Computed properties of Lu3Ag2Al (P-3m1)

Lu3Ag2Al was derived from Y3Ag2Al (P-3m1; itself a constructed crystal) by replacing Y by Lu.

How was it computed?
The geometry is from r2SCAN (our DFT code, 500 eV cutoff) under symmetry constraints. Values from PBEsol (our DFT code) follow a separate relaxation.

Computing times, on virtual CPUs of a shared AMD EPYC server
Method | k-points | One run
r2SCAN (our DFT code) | 9×9×6 | 60 s on 1 CPU
PBEsol (our DFT code) | 9×9×6 | 34 s on 1 CPU
LAK (VASP) | 9×9×6 | not given
HSE06 (our DFT code) | 7×7×5 | 63 s on 6 CPUs
One run is the wall time to compute the 6-atom cell from scratch, at fixed geometry with those k-points, plus any analysis of its bands, orbitals and charges, which differs between methods.

The plasma energy is the unscreened one, from the bands' slopes on the Fermi surface, which was sampled on a fine grid of its own, and not on the k-mesh. It is not the plasmon's energy, which is shifted by transitions between bands. Among metals that have been measured, Drude fits to optical data mostly come within 10% of such values for simple and noble metals. They are up to about 40% lower for transition metals and their compounds, and lower still for strongly correlated ones. The mean over directions is a root mean square. The resistivity is only the part that phonons cause in a perfect, ordered crystal, by the Boltzmann equation with harmonic phonons and no thermal expansion. In tests, half of 74 compounds measured 1.1 to 2 times r2SCAN's value, or 1.2 to 2.1 times PBEsol's, in part from their defects. A quarter measured more, carbides often several times as much, and a few about a third less than was computed. The mean over directions is the inverse of the mean conductivity, and is near a polycrystal's value.

What does the calculation predict?
Formation energy (eV/atom): r2SCAN gives −0.360, PBEsol gives −0.343
Volume per atom (Å³): r2SCAN gives 22.07, PBEsol gives 21.50
Resistivity from phonons at 300 K (mean over directions), in μΩ cm: r2SCAN gives 35.3, PBEsol gives 42.7
Drude plasma energy (mean over directions), in eV: r2SCAN gives 4.19, PBEsol gives 3.58

It has no band gap in r2SCAN. It has none in HSE06 either.

What is known of its stability?
At 0 K, r2SCAN finds no imaginary vibration in a supercell of 48 atoms.

Where are the atoms?
The crystal is trigonal (P-3m1). Its primitive cell in POSCAR format:
Lu3Ag2Al
1.0
4.9928 0 0
-2.4964 4.3239 0
0 0 6.1347
Al Lu Ag
1 3 2
Direct
0 0 0.5
0 0 0
0.3333 0.6667 0.3234
0.6667 0.3333 0.6766
0.3333 0.6667 0.8103
0.6667 0.3333 0.1897